Relaxed structures: P6/mmm TaB2(10-11) on I-43d Bi4Si3O12(110)

6 cells of TaB2(10-11) on 1 of Bi4Si3O12(110), with [1-210] along [1-1-1]; the film is strained by −1.7% and −4.1% in the plane and +1.4% along its normal. The learned potential PET-MAD placed the film on the substrate, for up to three pairs of terminations. DFT then relaxed up to 6 Å on each side of the interface, with the rest of the substrate held and the rest of the film rigid, and the same atoms of each slab alone.

The interface (72 B, 20 Bi, 60 O, 15 Si and 36 Ta atoms), relaxed in r2SCAN+rVV10:
203
Lattice="8.8671 0 0 -2.9557 8.3599 0 0 0 44.8" pbc="T T F"
O -1.236 4.658 6.743
Bi 5.412 4.82 7.458
O 4.098 3.221 7.702
O -0.188 2.297 7.886
Si -0.736 3.811 8.018
Bi 0.673 7.048 8.36
O 4.181 0.701 8.611
O 6.651 3.698 8.783
O 4.493 8.1 8.858
Si 3.809 2.229 8.958
O 0.283 4.697 8.965
Bi 0.358 1.004 9.406
O 2.231 2.367 9.395
O 2.39 6.398 9.387
O 4.858 5.55 9.54
Si 3.929 6.907 9.762
O -0.508 7.369 10.078
O 4.603 2.641 10.344
Bi 1.614 4.24 10.645
Bi 6.086 4.132 10.93
O 0.068 2.558 11.144
O 3.819 7.352 11.326
Si -0.735 6.8 11.597
O 0.095 5.418 11.835
O 6.554 6.495 11.802
Bi 4.887 0.674 11.863
O 6.561 2.07 12.134
O 4.516 4.595 12.387
Si -0.73 2.074 12.524
O -0.198 7.901 12.676
O -0.198 0.612 12.941
O 3.863 2.047 13.221
O 2.121 4.018 13.191
Bi 4.912 6.947 13.151
Si 3.695 3.657 13.419
O 2.758 8.207 13.736
O -0.571 3.067 13.809
Bi 1.957 0.736 14.324
Bi 0.479 4.916 14.324
O -2.049 7.246 14.839
O 4.236 4.027 14.913
Si 2.217 7.837 15.229
O 2.385 6.227 15.427
Bi 6.39 2.767 15.497
O 0.643 8.198 15.458
O -1.676 4.792 15.708
O 1.28 3.721 15.972
Si -2.217 6.27 16.134
O 6.037 0.357 16.296
O 5.076 6.287 16.561
O 1.604 1.249 16.811
O 8.032 2.234 16.841
Bi 3.434 4.857 16.771
Si 0.739 2.612 17.039
O 5.34 3.246 17.356
O -1.352 6.754 17.43
Bi 2.997 0 17.944
Bi 7.431 0 17.944
O 0.907 3.246 18.532
O 3.081 6.754 18.459
Si 5.172 2.612 18.849
O 3.599 2.234 19.047
O 6.037 1.249 19.078
Bi -0.999 4.857 19.117
O 0.643 6.287 19.328
O 1.62 0.345 19.648
Si 2.214 6.258 19.751
O 5.731 3.685 19.923
O 2.757 4.794 20.185
Bi 1.971 2.779 20.395
O -2.062 6.214 20.438
O 5.071 8.216 20.486
Si -2.221 7.811 20.692
O -0.093 4.047 20.875
O 2.363 7.238 21.088
Bi 6.407 0.898 21.548
Bi 4.949 4.879 21.66
O -1.705 8.076 22.227
O 3.934 3.077 22.269
Si -0.647 3.704 22.359
O -0.459 2.072 22.482
O 6.624 3.917 22.559
Bi 0.806 6.887 22.749
O 4.286 0.641 23.059
O 4.175 8.218 23.303
O 0.136 4.613 23.423
Si 3.662 2.079 23.531
O 2.073 2.069 23.777
Bi 0.465 0.766 23.902
O 4.919 5.755 23.897
O 2.322 6.434 24.124
Si 3.851 6.899 24.17
O 4.342 2.496 24.968
Bi 7.084 4.912 24.969
O 4.135 7.408 25.8
B 7.078 0.192 26.775
B 4.153 0.025 26.888
B 1.155 0.054 26.904
Ta 4.143 2.488 26.87
B -0.309 4.276 26.929
B 2.662 4.261 26.905
B 5.646 4.311 26.945
B 2.664 0.673 27.038
B 1.191 4.879 27.235
Ta 1.226 2.494 27.319
Ta 7.1 2.506 27.319
Ta -0.306 6.666 27.317
B 5.592 0.699 27.409
B 8.578 0.711 27.392
B 4.138 4.823 27.4
Ta 2.649 6.634 27.351
Ta 5.611 6.654 27.354
B 7.099 4.859 27.623
B 5.596 1.78 28.925
B -0.298 1.773 28.961
B 2.68 1.783 28.956
B 1.174 5.941 29.005
B -1.767 5.959 29.035
B 4.136 5.952 29.001
Ta 5.595 4.138 29.348
Ta 2.663 4.151 29.329
Ta -1.776 8.342 29.325
Ta 1.184 8.331 29.343
Ta 4.121 8.35 29.281
Ta -0.291 4.159 29.36
B 4.133 2.338 29.621
B 1.191 2.337 29.663
B 7.082 2.336 29.664
B -0.293 6.53 29.672
B 2.66 6.516 29.677
B 5.604 6.522 29.683
B 1.191 3.457 31.079
B 4.138 3.454 31.072
B 7.1 3.454 31.067
B -0.295 7.637 31.079
B 2.67 7.649 31.061
B 5.618 7.654 31.061
Ta -0.294 1.645 31.446
Ta 2.663 1.641 31.435
Ta 5.619 1.644 31.444
Ta 1.19 5.828 31.442
Ta -1.771 5.821 31.45
Ta 4.143 5.821 31.45
B -0.29 4.003 31.789
B 2.666 4.003 31.789
B 5.621 4.003 31.789
B -1.768 8.183 31.789
B 1.188 8.183 31.789
B 4.144 8.183 31.789
B 1.188 0.925 33.189
B 4.143 0.925 33.189
B 7.099 0.925 33.189
B -0.29 5.105 33.189
B 2.666 5.105 33.189
B 5.621 5.105 33.189
Ta 1.187 3.284 33.545
Ta 4.143 3.284 33.545
Ta 7.099 3.284 33.545
Ta -0.291 7.464 33.545
Ta 2.665 7.464 33.545
Ta 5.621 7.464 33.545
B -0.29 1.468 33.89
B 2.665 1.468 33.89
B 5.621 1.468 33.89
B -1.768 5.648 33.89
B 1.188 5.648 33.89
B 4.143 5.648 33.89
B -0.29 2.596 35.29
B 2.665 2.596 35.29
B 5.621 2.596 35.29
B -1.768 6.776 35.29
B 1.187 6.776 35.29
B 4.143 6.776 35.29
Ta 1.188 0.779 35.632
Ta 4.144 0.779 35.632
Ta 7.099 0.779 35.632
Ta -0.29 4.959 35.632
Ta 2.666 4.959 35.632
Ta 5.621 4.959 35.632
B 1.188 3.175 35.967
B 4.144 3.175 35.967
B 7.099 3.175 35.967
B -0.29 7.355 35.967
B 2.666 7.355 35.967
B 5.621 7.355 35.967
Ta -0.29 2.472 37.627
Ta 2.666 2.472 37.627
Ta 5.621 2.472 37.627
Ta -1.768 6.652 37.627
Ta 1.188 6.652 37.627
Ta 4.143 6.652 37.627
B 2.665 0.075 37.849
B 5.62 0.075 37.849
B 8.576 0.075 37.849
B 1.187 4.255 37.849
B 4.142 4.255 37.849
B 7.098 4.255 37.849
B 1.187 0.737 38.066
B 4.143 0.737 38.066
B 7.099 0.737 38.066
B -0.291 4.917 38.066
B 2.665 4.917 38.066
B 5.621 4.917 38.066

The strained slab of P6/mmm TaB2(10-11) alone (72 B and 36 Ta atoms), relaxed in r2SCAN+rVV10:
108
Lattice="8.8671 0 0 -2.9557 8.3599 0 0 0 25.6" pbc="T T F"
B 1.132 0.004 7.198
B 4.09 0.004 7.198
B 7.044 0.005 7.2
B -0.345 4.184 7.2
B 2.611 4.185 7.2
B 5.566 4.184 7.2
B 2.613 0.641 7.42
B 4.091 4.82 7.445
B 7.047 4.821 7.448
B 5.569 0.641 7.456
B 8.524 0.641 7.454
B 1.135 4.821 7.451
Ta 1.134 2.431 7.644
Ta 4.088 2.431 7.644
Ta 7.045 2.432 7.644
Ta -0.345 6.613 7.643
Ta 2.612 6.611 7.645
Ta 5.566 6.611 7.644
B -0.344 1.745 9.323
B 2.611 1.746 9.325
B 5.567 1.745 9.322
B -1.822 5.925 9.322
B 1.133 5.925 9.323
B 4.089 5.925 9.324
Ta -0.347 4.142 9.644
Ta 2.609 4.142 9.643
Ta 5.565 4.142 9.643
Ta -1.824 8.322 9.643
Ta 1.131 8.322 9.643
Ta 4.087 8.322 9.642
B 1.134 2.327 9.988
B 4.09 2.327 9.988
B 7.045 2.326 9.988
B -0.344 6.507 9.987
B 2.612 6.507 9.988
B 5.568 6.507 9.988
B 1.136 3.461 11.379
B 4.092 3.461 11.379
B 7.048 3.461 11.379
B -0.341 7.641 11.379
B 2.614 7.641 11.379
B 5.57 7.641 11.379
Ta -0.342 1.644 11.761
Ta 2.614 1.644 11.761
Ta 5.57 1.644 11.761
Ta -1.819 5.824 11.761
Ta 1.136 5.824 11.761
Ta 4.092 5.824 11.761
B -0.339 4 12.103
B 2.616 4 12.103
B 5.572 4 12.103
B -1.817 8.18 12.103
B 1.139 8.18 12.103
B 4.094 8.18 12.103
B 1.138 0.922 13.503
B 4.094 0.922 13.503
B 7.05 0.922 13.503
B -0.34 5.102 13.503
B 2.616 5.102 13.503
B 5.572 5.102 13.503
Ta 1.138 3.281 13.859
Ta 4.094 3.281 13.859
Ta 7.049 3.281 13.859
Ta -0.34 7.461 13.859
Ta 2.616 7.461 13.859
Ta 5.572 7.461 13.859
B -0.34 1.465 14.204
B 2.616 1.465 14.204
B 5.572 1.465 14.204
B -1.817 5.645 14.204
B 1.138 5.645 14.204
B 4.094 5.645 14.204
B -0.34 2.593 15.604
B 2.616 2.593 15.604
B 5.572 2.593 15.604
B -1.818 6.773 15.604
B 1.138 6.773 15.604
B 4.094 6.773 15.604
Ta 1.139 0.776 15.947
Ta 4.094 0.776 15.947
Ta 7.05 0.776 15.947
Ta -0.339 4.956 15.947
Ta 2.616 4.956 15.947
Ta 5.572 4.956 15.947
B 1.138 3.172 16.281
B 4.094 3.172 16.281
B 7.05 3.172 16.281
B -0.339 7.352 16.281
B 2.616 7.352 16.281
B 5.572 7.352 16.281
Ta -0.339 2.469 17.942
Ta 2.616 2.469 17.942
Ta 5.572 2.469 17.942
Ta -1.817 6.649 17.942
Ta 1.138 6.649 17.942
Ta 4.094 6.649 17.942
B 2.615 0.072 18.163
B 5.571 0.072 18.163
B 8.527 0.072 18.163
B 1.137 4.252 18.163
B 4.093 4.252 18.163
B 7.049 4.252 18.163
B 1.138 0.733 18.38
B 4.094 0.733 18.38
B 7.049 0.733 18.38
B -0.34 4.913 18.38
B 2.616 4.913 18.38
B 5.572 4.913 18.38
